Relaxed surfaces of Mn3Nb6O11 (P-3m1)

Miller indices refer to the conventional cell with roughly a = 6.1 Å, c = 7.7 Å. A slab's termination, or an adsorbate's site, needn't be the most stable one. Unless it was free, the lattice is the bulk crystal's, which may come from another functional.

A (11-21) slab (24 Mn, 48 Nb and 88 O atoms), relaxed in r2SCAN+U with the first 66 atoms held:
160
Lattice="10.5414 0 0 0 16.4579 0 0 0 25.6691" pbc="T T F"
O 4.445 7.815 10.823
O 9.716 16.044 10.823
Nb 6.084 0.85 11.106
O 8.785 4.578 11.074
O 3.62 4.67 11.11
Nb 0.813 9.079 11.106
O 3.514 12.807 11.074
O 8.891 12.899 11.11
Nb 0.813 0.766 11.316
Nb 6.084 8.995 11.316
Mn 1.757 5.483 11.434
Mn 7.028 13.712 11.434
O 2.635 1.864 11.631
O 7.906 1.864 11.631
Mn 5.271 5.978 11.631
O 2.635 10.093 11.631
O 7.906 10.093 11.631
Mn 0 14.207 11.631
Mn 8.785 6.473 11.828
Mn 3.514 14.702 11.828
Nb 4.457 2.961 11.946
Nb 9.728 11.19 11.946
Nb 9.728 2.878 12.156
O 6.921 7.286 12.152
O 1.757 7.379 12.188
Nb 4.457 11.107 12.156
O 1.651 15.515 12.152
O 7.028 15.608 12.188
O 6.096 4.142 12.439
O 0.825 12.371 12.439
Nb 8.915 0.245 12.624
O 0.825 4.074 12.61
Nb 3.644 8.474 12.624
O 6.096 12.303 12.61
O 5.271 1.301 13.045
O 0 9.53 13.045
Nb 1.627 2.357 13.465
O 4.445 6.758 13.48
Nb 6.897 10.586 13.465
O 9.716 14.987 13.48
O 9.716 6.69 13.651
O 4.445 14.918 13.651
O 3.514 3.453 13.901
O 8.891 3.545 13.938
Nb 6.084 7.953 13.933
O 8.785 11.682 13.901
O 3.62 11.774 13.938
Nb 0.813 16.182 13.933
Nb 0.813 7.87 14.143
Nb 6.084 16.099 14.143
Mn 7.028 4.358 14.261
Mn 1.757 12.587 14.261
O 2.635 0.739 14.458
O 7.906 0.739 14.458
Mn 0 4.853 14.458
O 2.635 8.968 14.458
O 7.906 8.968 14.458
Mn 5.271 13.082 14.458
Mn 3.514 5.348 14.655
Mn 8.785 13.577 14.655
Nb 9.728 1.836 14.774
Nb 4.457 10.065 14.774
Nb 4.457 1.753 14.983
O 1.651 6.161 14.979
Nb 9.728 9.982 14.983
O 6.921 14.39 14.979
O 5.295 3.502 7.544
O 0.025 11.731 7.544
O 9.914 0.821 7.671
O 4.643 9.05 7.671
O 4.511 0.711 8.042
O 9.782 8.94 8.042
O 3.357 5.883 8.198
O 8.628 14.112 8.198
O 8.843 5.764 8.305
O 3.572 13.992 8.305
Nb 0.609 1.922 8.374
Nb 1.887 4.704 8.368
Nb 5.88 10.151 8.374
Nb 7.158 12.933 8.368
Nb 6.077 1.956 8.458
Nb 0.806 10.185 8.458
O 2.592 2.902 8.719
Mn 10.412 7.104 8.676
O 7.862 11.131 8.719
Mn 5.141 15.333 8.676
O 7.88 2.997 8.839
Mn 7.139 6.637 8.772
O 2.609 11.226 8.839
Mn 1.868 14.866 8.771
Mn 3.541 7.807 8.894
Mn 8.812 16.036 8.894
Nb 9.488 4.117 9.108
Nb 4.217 12.346 9.108
Nb 4.51 4.023 9.237
Nb 9.781 12.252 9.237
O 6.893 0.125 9.299
O 1.757 0.328 9.335
O 1.622 8.354 9.299
O 7.027 8.557 9.335
O 0.655 5.344 9.714
O 5.925 13.573 9.714
Nb 3.684 1.364 9.756
O 6.113 5.238 9.789
Nb 8.954 9.593 9.756
O 0.842 13.467 9.789
O 10.504 2.437 10.232
O 5.234 10.666 10.232
Nb 6.885 3.47 10.642
O 9.711 7.88 10.641
Nb 1.614 11.699 10.642
O 4.44 16.109 10.641
O 6.991 6.253 15.043
O 1.72 14.482 15.043
O 0.818 3.01 15.282
O 6.089 11.239 15.282
O 6.098 2.958 15.456
Nb 8.916 7.348 15.454
O 0.828 11.187 15.456
Nb 3.645 15.577 15.454
O 0.044 0.163 15.831
O 5.315 8.392 15.831
O 9.733 5.601 16.324
O 4.462 13.83 16.324
Nb 6.85 1.226 16.351
Nb 1.579 9.454 16.351
O 4.574 5.454 16.485
O 9.844 13.683 16.485
O 3.588 2.459 16.744
O 8.859 10.688 16.744
O 8.742 2.291 16.756
Nb 0.832 6.814 16.777
O 3.471 10.52 16.756
Nb 6.103 15.043 16.777
Nb 6.28 6.723 17.003
Nb 1.01 14.952 17.003
Mn 1.705 3.215 17.214
Mn 6.976 11.445 17.214
Mn 5.416 3.715 17.344
Mn 8.677 4.209 17.327
O 7.943 7.812 17.266
Mn 0.145 11.944 17.343
Mn 3.406 12.438 17.327
O 2.672 16.041 17.266
O 2.569 7.927 17.389
O 7.839 16.156 17.389
Nb 4.382 0.713 17.554
Nb 9.653 8.942 17.554
Nb 9.928 0.704 17.676
O 1.892 5.19 17.688
Nb 4.657 8.933 17.676
O 7.163 13.42 17.688
O 6.967 5.06 17.784
O 1.696 13.289 17.783
Nb 3.629 6.3 17.993
Nb 8.9 14.529 17.994
O 5.962 1.882 18.057
O 0.691 10.111 18.057
O 0.647 1.83 18.34
O 5.918 10.06 18.339

A (0001) slab with H added as an adsorbate (1 H, 12 Mn, 24 Nb and 44 O atoms, net moment 0.6 μB), relaxed in RPBE with the first 63 atoms held:
81
Lattice="6.1517 0 0 0 10.6551 0 0 0 30.1877" pbc="T T F"
Mn 0 10.628 6.151
Mn 3.076 8.898 7.035
Mn 0 3.527 7.064
O 0 1.597 7.501
O 1.404 9.839 7.512
O 4.748 9.839 7.512
O 1.608 4.475 7.608
O 4.543 4.475 7.608
O 3.076 7.046 7.621
O 3.076 1.753 7.84
O 0 7.119 7.829
Nb 3.076 3.678 8.783
Nb 1.647 6.15 8.789
Nb 4.505 6.15 8.789
Nb 1.445 0.832 8.875
Nb 4.706 0.832 8.875
Nb 0 8.974 8.882
O 1.516 2.657 10.003
O 4.636 2.657 10.003
O 0 5.309 10.003
O 1.545 8.01 10.013
O 4.606 8.01 10.013
O 3.076 10.636 10.008
Nb 1.653 4.509 11.12
Nb 4.499 4.509 11.12
Nb 3.076 6.966 11.128
Nb 0 1.644 11.154
Nb 1.422 9.83 11.162
Nb 4.73 9.83 11.162
O 0 3.558 12.335
O 1.452 0.838 12.448
O 4.7 0.838 12.448
O 3.076 3.647 12.411
O 1.625 6.163 12.412
O 4.527 6.163 12.412
O 3.076 8.872 12.353
O 0 8.982 12.45
Mn 3.076 1.787 13.31
Mn 0 7.092 13.291
Mn 3.076 5.314 13.822
Mn 0 0.013 13.866
Mn 0 3.541 14.378
Mn 3.076 8.891 14.396
O 1.624 4.489 15.239
O 4.528 4.489 15.239
O 3.076 7 15.238
O 0 1.68 15.277
O 0 7.111 15.335
O 1.451 9.82 15.276
O 4.701 9.82 15.276
O 3.076 1.769 15.353
Nb 3.076 3.683 16.534
Nb 1.654 6.153 16.526
Nb 4.497 6.153 16.526
Nb 1.423 0.819 16.568
Nb 4.728 0.819 16.568
Nb 0 9.017 16.559
O 3.076 0.018 17.684
O 1.56 2.671 17.684
O 4.592 2.671 17.684
O 0 5.347 17.68
O 1.531 7.972 17.674
O 4.621 7.972 17.674
Nb 1.632 4.495 18.816
Nb 4.519 4.494 18.815
Nb 3.075 7.004 18.809
Nb 0 1.652 18.903
Nb 1.431 9.836 18.894
Nb 4.722 9.835 18.894
O 0.001 3.572 19.844
O 3.076 8.866 19.85
O 1.465 0.852 20.076
O 4.687 0.852 20.076
O 0.001 8.948 20.065
O 3.075 3.718 20.17
O 1.667 6.144 20.163
O 4.486 6.145 20.165
Mn 3.076 1.789 20.628
Mn 0 7.098 20.63
Mn 3.08 5.348 21.552
H 3.096 5.364 23.2

A (0001) slab (12 Mn, 24 Nb and 44 O atoms, net moment 1.4 μB), relaxed in RPBE with the first 63 atoms held:
80
Lattice="6.1517 0 0 0 10.6551 0 0 0 30.1877" pbc="T T F"
Mn 0 10.628 6.151
Mn 3.076 8.898 7.035
Mn 0 3.527 7.064
O 0 1.597 7.501
O 1.404 9.839 7.512
O 4.748 9.839 7.512
O 1.608 4.475 7.608
O 4.543 4.475 7.608
O 3.076 7.046 7.621
O 3.076 1.753 7.84
O 0 7.119 7.829
Nb 3.076 3.678 8.783
Nb 1.647 6.15 8.789
Nb 4.505 6.15 8.789
Nb 1.445 0.832 8.875
Nb 4.706 0.832 8.875
Nb 0 8.974 8.882
O 1.516 2.657 10.003
O 4.636 2.657 10.003
O 0 5.309 10.003
O 1.545 8.01 10.013
O 4.606 8.01 10.013
O 3.076 10.636 10.008
Nb 1.653 4.509 11.12
Nb 4.499 4.509 11.12
Nb 3.076 6.966 11.128
Nb 0 1.644 11.154
Nb 1.422 9.83 11.162
Nb 4.73 9.83 11.162
O 0 3.558 12.335
O 1.452 0.838 12.448
O 4.7 0.838 12.448
O 3.076 3.647 12.411
O 1.625 6.163 12.412
O 4.527 6.163 12.412
O 3.076 8.872 12.353
O 0 8.982 12.45
Mn 3.076 1.787 13.31
Mn 0 7.092 13.291
Mn 3.076 5.314 13.822
Mn 0 0.013 13.866
Mn 0 3.541 14.378
Mn 3.076 8.891 14.396
O 1.624 4.489 15.239
O 4.528 4.489 15.239
O 3.076 7 15.238
O 0 1.68 15.277
O 0 7.111 15.335
O 1.451 9.82 15.276
O 4.701 9.82 15.276
O 3.076 1.769 15.353
Nb 3.076 3.683 16.534
Nb 1.654 6.153 16.526
Nb 4.497 6.153 16.526
Nb 1.423 0.819 16.568
Nb 4.728 0.819 16.568
Nb 0 9.017 16.559
O 3.076 0.018 17.684
O 1.56 2.671 17.684
O 4.592 2.671 17.684
O 0 5.347 17.68
O 1.531 7.972 17.674
O 4.621 7.972 17.674
Nb 1.63 4.495 18.812
Nb 4.522 4.494 18.812
Nb 3.076 7.009 18.805
Nb 0 1.65 18.907
Nb 1.43 9.833 18.898
Nb 4.722 9.833 18.898
O 0 3.571 19.849
O 3.076 8.867 19.861
O 1.468 0.852 20.08
O 4.683 0.853 20.08
O 0 8.935 20.063
O 3.076 3.731 20.187
O 1.673 6.142 20.176
O 4.479 6.142 20.175
Mn 3.076 1.803 20.626
Mn 0 7.08 20.654
Mn 3.076 5.352 21.539

A (0001) slab with N added as an adsorbate (12 Mn, 1 N, 24 Nb and 44 O atoms, net moment 1.7 μB), relaxed in RPBE with the first 63 atoms held:
81
Lattice="6.1517 0 0 0 10.6551 0 0 0 30.1877" pbc="T T F"
Mn 0 10.628 6.151
Mn 3.076 8.898 7.035
Mn 0 3.527 7.064
O 0 1.597 7.501
O 1.404 9.839 7.512
O 4.748 9.839 7.512
O 1.608 4.475 7.608
O 4.543 4.475 7.608
O 3.076 7.046 7.621
O 3.076 1.753 7.84
O 0 7.119 7.829
Nb 3.076 3.678 8.783
Nb 1.647 6.15 8.789
Nb 4.505 6.15 8.789
Nb 1.445 0.832 8.875
Nb 4.706 0.832 8.875
Nb 0 8.974 8.882
O 1.516 2.657 10.003
O 4.636 2.657 10.003
O 0 5.309 10.003
O 1.545 8.01 10.013
O 4.606 8.01 10.013
O 3.076 10.636 10.008
Nb 1.653 4.509 11.12
Nb 4.499 4.509 11.12
Nb 3.076 6.966 11.128
Nb 0 1.644 11.154
Nb 1.422 9.83 11.162
Nb 4.73 9.83 11.162
O 0 3.558 12.335
O 1.452 0.838 12.448
O 4.7 0.838 12.448
O 3.076 3.647 12.411
O 1.625 6.163 12.412
O 4.527 6.163 12.412
O 3.076 8.872 12.353
O 0 8.982 12.45
Mn 3.076 1.787 13.31
Mn 0 7.092 13.291
Mn 3.076 5.314 13.822
Mn 0 0.013 13.866
Mn 0 3.541 14.378
Mn 3.076 8.891 14.396
O 1.624 4.489 15.239
O 4.528 4.489 15.239
O 3.076 7 15.238
O 0 1.68 15.277
O 0 7.111 15.335
O 1.451 9.82 15.276
O 4.701 9.82 15.276
O 3.076 1.769 15.353
Nb 3.076 3.683 16.534
Nb 1.654 6.153 16.526
Nb 4.497 6.153 16.526
Nb 1.423 0.819 16.568
Nb 4.728 0.819 16.568
Nb 0 9.017 16.559
O 3.076 0.018 17.684
O 1.56 2.671 17.684
O 4.592 2.671 17.684
O 0 5.347 17.68
O 1.531 7.972 17.674
O 4.621 7.972 17.674
Nb 1.63 4.494 18.806
Nb 4.521 4.494 18.806
Nb 3.075 7.012 18.8
Nb 0 1.649 18.901
Nb 1.429 9.836 18.894
Nb 4.722 9.836 18.894
O 0 3.581 19.839
O 3.076 8.861 19.856
O 1.465 0.854 20.08
O 4.686 0.854 20.08
O 0 8.944 20.068
O 3.076 3.723 20.224
O 1.674 6.139 20.22
O 4.477 6.139 20.22
Mn 3.076 1.77 20.649
Mn 0 7.11 20.666
Mn 3.076 5.336 21.374
N 3.078 5.334 22.928

A (0001) slab with H2O added as an adsorbate (2 H, 12 Mn, 24 Nb and 45 O atoms), relaxed in r2SCAN+U with the first 23 atoms held:
83
Lattice="6.0861 0 0 0 10.5414 0 0 0 30.0713" pbc="T T F"
Mn 6.081 10.529 6.106
Mn 6.078 3.499 7.045
Mn 3.037 8.801 7.03
O 6.079 1.582 7.52
O 1.376 9.742 7.522
O 4.699 9.744 7.524
O 1.607 4.448 7.596
O 4.464 4.447 7.595
O 3.034 6.937 7.598
O 3.031 1.761 7.851
O 6.07 7.04 7.854
Nb 3.036 3.623 8.764
Nb 1.607 6.097 8.767
Nb 4.458 6.094 8.773
Nb 1.415 0.818 8.867
Nb 4.657 0.82 8.868
Nb 6.079 8.905 8.878
O 1.493 2.632 9.972
O 4.581 2.629 9.971
O 6.08 5.258 9.962
O 1.52 7.924 9.98
O 4.549 7.928 9.981
O 3.039 10.521 9.983
Nb 6.082 1.624 11.119
Nb 1.632 4.462 11.065
Nb 4.45 4.459 11.071
Nb 3.037 6.891 11.074
Nb 1.406 9.726 11.13
Nb 4.676 9.73 11.131
O 0.003 3.526 12.267
O 3.04 3.613 12.345
O 3.045 8.763 12.289
O 1.43 0.829 12.405
O 4.652 0.831 12.411
O 1.607 6.091 12.351
O 4.465 6.089 12.35
O 6.084 8.898 12.409
Mn 6.08 7.015 13.231
Mn 3.039 1.773 13.273
Mn 0.002 0.021 13.818
Mn 3.028 5.248 13.754
Mn 6.081 3.495 14.304
Mn 3.047 8.798 14.328
O 0.006 1.667 15.235
O 1.607 4.427 15.191
O 4.457 4.422 15.17
O 3.029 6.904 15.152
O 1.441 9.733 15.209
O 4.655 9.732 15.207
O 3.043 1.774 15.314
O 6.079 7.022 15.268
Nb 1.625 6.085 16.446
Nb 4.443 6.083 16.417
Nb 1.418 0.808 16.507
Nb 4.681 0.806 16.507
Nb 3.032 3.634 16.476
Nb 0.006 8.931 16.479
O 4.562 7.888 17.543
O 3.051 0.021 17.621
O 0.011 5.275 17.605
O 1.519 7.897 17.562
O 4.55 2.64 17.665
O 1.553 2.663 17.692
Nb 1.66 4.514 18.75
Nb 4.461 4.489 18.685
Nb 3.048 6.96 18.674
Nb 0.011 1.569 18.8
Nb 1.408 9.709 18.804
Nb 4.7 9.71 18.806
O 3.064 8.74 19.765
O 4.531 6.165 19.862
O 1.448 0.806 20.004
O 4.662 0.805 20.005
O 0.014 3.559 19.992
O 0.018 8.803 19.957
O 3.097 3.799 20.156
O 1.713 6.124 20.151
Mn 3.053 1.816 20.332
Mn 6.076 7.041 20.845
H 6.077 3.615 20.953
Mn 3.284 5.56 21.365
O 4.895 6.124 22.435
H 4.906 6.355 23.365

A (0001) slab with H2O added as an adsorbate (2 H, 12 Mn, 24 Nb and 45 O atoms), relaxed in r2SCAN+U with the first 23 atoms held:
83
Lattice="6.0861 0 0 0 10.5414 0 0 0 30.0713" pbc="T T F"
Mn 6.081 10.529 6.106
Mn 6.078 3.499 7.045
Mn 3.037 8.801 7.03
O 6.079 1.582 7.52
O 1.376 9.742 7.522
O 4.699 9.744 7.524
O 1.607 4.448 7.596
O 4.464 4.447 7.595
O 3.034 6.937 7.598
O 3.031 1.761 7.851
O 6.07 7.04 7.854
Nb 3.036 3.623 8.764
Nb 1.607 6.097 8.767
Nb 4.458 6.094 8.773
Nb 1.415 0.818 8.867
Nb 4.657 0.82 8.868
Nb 6.079 8.905 8.878
O 1.493 2.632 9.972
O 4.581 2.629 9.971
O 6.08 5.258 9.962
O 1.52 7.924 9.98
O 4.549 7.928 9.981
O 3.039 10.521 9.983
Nb 6.082 1.625 11.119
Nb 1.634 4.464 11.067
Nb 4.451 4.46 11.071
Nb 3.037 6.892 11.073
Nb 1.405 9.726 11.13
Nb 4.677 9.731 11.13
O 0.004 3.527 12.268
O 3.043 3.619 12.347
O 4.473 6.095 12.346
O 3.045 8.765 12.289
O 1.429 0.828 12.405
O 4.652 0.83 12.411
O 1.61 6.095 12.352
O 6.084 8.899 12.41
Mn 6.084 7.018 13.239
Mn 3.04 1.776 13.267
Mn 0 0.017 13.817
Mn 3.048 5.268 13.754
Mn 0.012 3.509 14.306
Mn 3.048 8.812 14.326
O 0.002 1.669 15.226
O 1.627 4.455 15.169
O 4.486 4.458 15.168
O 3.056 6.929 15.159
O 1.435 9.73 15.215
O 4.657 9.733 15.224
O 3.043 1.762 15.306
O 0.006 7.061 15.278
Nb 1.647 6.103 16.434
Nb 4.464 6.101 16.441
Nb 1.412 0.821 16.5
Nb 4.68 0.825 16.504
Nb 3.06 3.658 16.461
Nb 0.006 8.936 16.491
O 3.047 0.013 17.643
O 1.558 2.648 17.611
O 4.546 2.66 17.624
O 0.01 5.309 17.586
O 1.533 7.912 17.607
O 4.575 7.915 17.608
Nb 1.62 4.47 18.693
Nb 4.486 4.484 18.724
Nb 3.056 6.921 18.678
Nb 0.003 1.639 18.807
Nb 1.38 9.759 18.797
Nb 4.711 9.76 18.804
O 0.021 3.565 19.746
O 1.44 0.856 19.989
O 4.654 0.859 19.998
O 1.617 6.099 19.951
O 3.028 8.753 20.009
O 0.002 8.869 19.987
O 3.049 3.778 20.137
O 4.445 6.112 20.061
Mn 3.045 1.824 20.45
Mn 0.035 7.045 20.642
H 2.946 8.537 20.95
Mn 2.949 5.399 21.393
O 2.335 6.875 22.479
H 2.513 7.01 23.412

A (0001) slab with H2O added as an adsorbate (2 H, 12 Mn, 24 Nb and 45 O atoms, net moment 2 μB), relaxed in r2SCAN+U with the first 23 atoms held:
83
Lattice="6.0861 0 0 0 10.5414 0 0 0 30.0713" pbc="T T F"
Mn 6.081 10.529 6.106
Mn 6.078 3.499 7.045
Mn 3.037 8.801 7.03
O 6.079 1.582 7.52
O 1.376 9.742 7.522
O 4.699 9.744 7.524
O 1.607 4.448 7.596
O 4.464 4.447 7.595
O 3.034 6.937 7.598
O 3.031 1.761 7.851
O 6.07 7.04 7.854
Nb 3.036 3.623 8.764
Nb 1.607 6.097 8.767
Nb 4.458 6.094 8.773
Nb 1.415 0.818 8.867
Nb 4.657 0.82 8.868
Nb 6.079 8.905 8.878
O 1.493 2.632 9.972
O 4.581 2.629 9.971
O 6.08 5.258 9.962
O 1.52 7.924 9.98
O 4.549 7.928 9.981
O 3.039 10.521 9.983
Nb 6.081 1.623 11.119
Nb 1.632 4.463 11.066
Nb 4.45 4.46 11.072
Nb 3.036 6.891 11.074
Nb 1.405 9.725 11.129
Nb 4.676 9.729 11.131
O 0.002 3.525 12.266
O 3.041 3.616 12.346
O 4.469 6.093 12.348
O 3.044 8.764 12.291
O 1.428 0.826 12.406
O 4.653 0.828 12.413
O 1.606 6.094 12.35
O 6.084 8.894 12.408
Mn 6.08 7.013 13.243
Mn 3.037 1.774 13.266
Mn 0.004 0.004 13.813
Mn 3.033 5.265 13.755
Mn 6.08 3.499 14.305
Mn 3.047 8.795 14.329
O 0 1.654 15.223
O 1.604 4.445 15.167
O 4.462 4.438 15.163
O 3.034 6.914 15.165
O 1.437 9.719 15.22
O 4.66 9.717 15.221
O 3.032 1.747 15.305
O 6.074 7.046 15.282
Nb 1.625 6.086 16.446
Nb 4.441 6.079 16.442
Nb 1.406 0.806 16.507
Nb 4.677 0.813 16.491
Nb 3.032 3.646 16.455
Nb 0.011 8.921 16.494
O 3.053 0.006 17.593
O 4.547 2.644 17.606
O 1.519 2.655 17.592
O 6.072 5.29 17.6
O 1.522 7.895 17.591
O 4.583 7.877 17.587
Nb 1.613 4.459 18.715
Nb 4.437 4.453 18.71
Nb 3.038 6.912 18.692
Nb 0.023 1.654 18.803
Nb 1.461 9.737 18.825
Nb 4.686 9.72 18.774
O 3.083 8.783 19.715
O 6.048 3.507 19.829
O 4.676 0.813 19.924
O 1.497 0.864 19.977
O 3.009 3.707 20.045
O 1.641 6.095 20.031
O 0.035 8.895 19.972
O 4.406 6.074 20.06
Mn 6.065 7.027 20.516
Mn 3.118 1.794 20.675
H 5.299 3.082 21.271
Mn 3.003 5.319 21.478
O 4.681 2.74 21.995
H 5.231 2.17 22.542

A (0001) slab with H2O added as an adsorbate (2 H, 12 Mn, 24 Nb and 45 O atoms), relaxed in r2SCAN+U with the first 23 atoms held:
83
Lattice="6.0861 0 0 0 10.5414 0 0 0 30.0713" pbc="T T F"
Mn 6.081 10.529 6.106
Mn 6.078 3.499 7.045
Mn 3.037 8.801 7.03
O 6.079 1.582 7.52
O 1.376 9.742 7.522
O 4.699 9.744 7.524
O 1.607 4.448 7.596
O 4.464 4.447 7.595
O 3.034 6.937 7.598
O 3.031 1.761 7.851
O 6.07 7.04 7.854
Nb 3.036 3.623 8.764
Nb 1.607 6.097 8.767
Nb 4.458 6.094 8.773
Nb 1.415 0.818 8.867
Nb 4.657 0.82 8.868
Nb 6.079 8.905 8.878
O 1.493 2.632 9.972
O 4.581 2.629 9.971
O 6.08 5.258 9.962
O 1.52 7.924 9.98
O 4.549 7.928 9.981
O 3.039 10.521 9.983
Nb 6.082 1.624 11.12
Nb 1.632 4.462 11.065
Nb 4.45 4.459 11.071
Nb 3.037 6.891 11.074
Nb 1.406 9.726 11.13
Nb 4.676 9.73 11.131
O 0.003 3.525 12.268
O 3.04 3.613 12.345
O 1.607 6.092 12.349
O 4.467 6.091 12.348
O 3.044 8.764 12.289
O 1.428 0.827 12.407
O 4.653 0.83 12.412
O 6.084 8.898 12.409
Mn 6.08 7.015 13.232
Mn 3.039 1.772 13.274
Mn 0.002 0.016 13.819
Mn 3.029 5.253 13.753
Mn 6.081 3.493 14.306
Mn 3.046 8.8 14.327
O 0.004 1.659 15.238
O 1.606 4.437 15.18
O 4.461 4.43 15.16
O 3.03 6.911 15.152
O 1.437 9.725 15.219
O 4.658 9.723 15.215
O 3.039 1.746 15.313
O 6.083 7.041 15.27
Nb 1.629 6.084 16.445
Nb 4.445 6.084 16.417
Nb 1.413 0.807 16.512
Nb 4.68 0.805 16.508
Nb 3.032 3.641 16.467
Nb 0.006 8.918 16.482
O 4.537 2.624 17.623
O 0.01 5.289 17.578
O 1.526 7.902 17.6
O 4.556 7.895 17.574
O 3.047 10.536 17.65
O 1.563 2.644 17.654
Nb 1.628 4.484 18.746
Nb 4.498 4.461 18.676
Nb 3.047 6.911 18.671
Nb 0.004 1.611 18.82
Nb 1.375 9.724 18.8
Nb 4.724 9.718 18.794
O 0.019 3.55 19.747
O 4.534 6.126 19.862
O 1.435 0.817 20.009
O 4.658 0.81 20.004
O 0.009 8.796 19.974
O 3.057 8.762 20.005
O 3.095 3.777 20.136
O 1.724 6.105 20.147
Mn 3.048 1.819 20.356
Mn 6.081 6.991 20.827
H 3.095 8.754 20.967
Mn 3.312 5.44 21.359
O 4.742 6.38 22.428
H 4.847 6.43 23.379

A (0001) slab with NH3 added as an adsorbate (3 H, 12 Mn, 1 N, 24 Nb and 44 O atoms, net moment 4 μB), relaxed in r2SCAN+U with the first 23 atoms held:
84
Lattice="6.0861 0 0 0 10.5414 0 0 0 30.0713" pbc="T T F"
Mn 6.081 10.529 6.106
Mn 6.078 3.499 7.045
Mn 3.037 8.801 7.03
O 6.079 1.582 7.52
O 1.376 9.742 7.522
O 4.699 9.744 7.524
O 1.607 4.448 7.596
O 4.464 4.447 7.595
O 3.034 6.937 7.598
O 3.031 1.761 7.851
O 6.07 7.04 7.854
Nb 3.036 3.623 8.764
Nb 1.607 6.097 8.767
Nb 4.458 6.094 8.773
Nb 1.415 0.818 8.867
Nb 4.657 0.82 8.868
Nb 6.079 8.905 8.878
O 1.493 2.632 9.972
O 4.581 2.629 9.971
O 6.08 5.258 9.962
O 1.52 7.924 9.98
O 4.549 7.928 9.981
O 3.039 10.521 9.983
Nb 6.081 1.623 11.121
Nb 1.633 4.463 11.068
Nb 4.449 4.46 11.072
Nb 3.037 6.892 11.075
Nb 1.404 9.727 11.13
Nb 4.676 9.731 11.132
O 0.002 3.528 12.267
O 3.04 3.614 12.345
O 1.607 6.094 12.35
O 4.469 6.093 12.347
O 3.042 8.763 12.291
O 1.426 0.828 12.409
O 4.652 0.83 12.414
O 6.083 8.897 12.41
Mn 6.08 7.015 13.24
Mn 3.037 1.772 13.275
Mn 6.084 0.011 13.819
Mn 3.036 5.26 13.756
Mn 6.083 3.496 14.305
Mn 3.04 8.798 14.33
O 6.081 1.658 15.236
O 1.61 4.438 15.167
O 4.466 4.436 15.162
O 3.037 6.913 15.159
O 1.429 9.721 15.222
O 4.65 9.723 15.225
O 3.032 1.743 15.314
O 6.078 7.044 15.277
Nb 1.631 6.084 16.44
Nb 4.444 6.081 16.437
Nb 1.398 0.807 16.513
Nb 4.675 0.81 16.509
Nb 3.039 3.646 16.458
Nb 6.083 8.919 16.49
O 3.04 0.012 17.614
O 1.547 2.635 17.621
O 4.533 2.636 17.622
O 6.083 5.286 17.586
O 1.518 7.888 17.581
O 4.565 7.886 17.578
Nb 1.616 4.466 18.709
Nb 4.467 4.465 18.706
Nb 3.042 6.907 18.691
Nb 6.084 1.651 18.823
Nb 1.426 9.7 18.802
Nb 4.665 9.703 18.794
O 0.002 3.515 19.735
O 3.047 8.775 19.728
O 1.418 0.802 19.994
O 4.668 0.806 19.993
O 1.656 6.082 20.046
O 4.429 6.078 20.042
O 0.004 8.862 19.951
O 3.044 3.708 20.075
Mn 3.041 1.776 20.413
Mn 6.082 7.02 20.682
Mn 3.044 5.31 21.436
N 0.024 7.346 22.87
H 0.051 8.343 23.056
H 0.839 6.924 23.307
H 5.286 6.965 23.325

A (0001) slab with NH3 added as an adsorbate (3 H, 12 Mn, 1 N, 24 Nb and 44 O atoms, net moment 2 μB), relaxed in r2SCAN+U with the first 23 atoms held:
84
Lattice="6.0861 0 0 0 10.5414 0 0 0 30.0713" pbc="T T F"
Mn 6.081 10.529 6.106
Mn 6.078 3.499 7.045
Mn 3.037 8.801 7.03
O 6.079 1.582 7.52
O 1.376 9.742 7.522
O 4.699 9.744 7.524
O 1.607 4.448 7.596
O 4.464 4.447 7.595
O 3.034 6.937 7.598
O 3.031 1.761 7.851
O 6.07 7.04 7.854
Nb 3.036 3.623 8.764
Nb 1.607 6.097 8.767
Nb 4.458 6.094 8.773
Nb 1.415 0.818 8.867
Nb 4.657 0.82 8.868
Nb 6.079 8.905 8.878
O 1.493 2.632 9.972
O 4.581 2.629 9.971
O 6.08 5.258 9.962
O 1.52 7.924 9.98
O 4.549 7.928 9.981
O 3.039 10.521 9.983
Nb 6.081 1.623 11.121
Nb 1.633 4.464 11.068
Nb 4.449 4.461 11.072
Nb 3.037 6.892 11.075
Nb 1.404 9.727 11.13
Nb 4.677 9.73 11.132
O 0.002 3.527 12.267
O 3.04 3.617 12.345
O 4.47 6.095 12.347
O 3.043 8.763 12.292
O 1.426 0.826 12.407
O 4.653 0.828 12.413
O 1.606 6.096 12.35
O 6.083 8.895 12.409
Mn 6.081 7.015 13.247
Mn 3.038 1.773 13.265
Mn 6.085 0.003 13.818
Mn 3.038 5.268 13.756
Mn 6.085 3.497 14.306
Mn 3.042 8.797 14.33
O 6.081 1.653 15.223
O 1.61 4.45 15.163
O 4.471 4.447 15.158
O 3.04 6.918 15.167
O 1.429 9.715 15.225
O 4.654 9.715 15.227
O 3.033 1.746 15.303
O 6.079 7.05 15.287
Nb 3.041 3.647 16.449
Nb 1.631 6.087 16.446
Nb 4.448 6.082 16.445
Nb 1.404 0.808 16.504
Nb 4.671 0.811 16.496
Nb 0.001 8.923 16.504
O 3.042 0.008 17.605
O 1.538 2.646 17.587
O 4.544 2.645 17.59
O 6.085 5.294 17.597
O 1.513 7.883 17.604
O 4.577 7.881 17.6
Nb 1.626 4.442 18.703
Nb 4.462 4.439 18.701
Nb 3.044 6.909 18.693
Nb 0.001 1.649 18.805
Nb 1.435 9.729 18.811
Nb 4.663 9.731 18.801
O 0.006 3.511 19.728
O 3.056 8.772 19.729
O 1.433 0.831 19.968
O 4.655 0.833 19.964
O 3.043 3.685 20.048
O 0.004 8.893 19.99
O 1.665 6.065 20.055
O 4.42 6.062 20.054
Mn 6.085 7.017 20.482
Mn 3.046 1.765 20.66
Mn 3.041 5.276 21.442
N 3.018 1.634 22.874
H 2.187 1.149 23.194
H 3.822 1.124 23.223
H 3.024 2.556 23.304
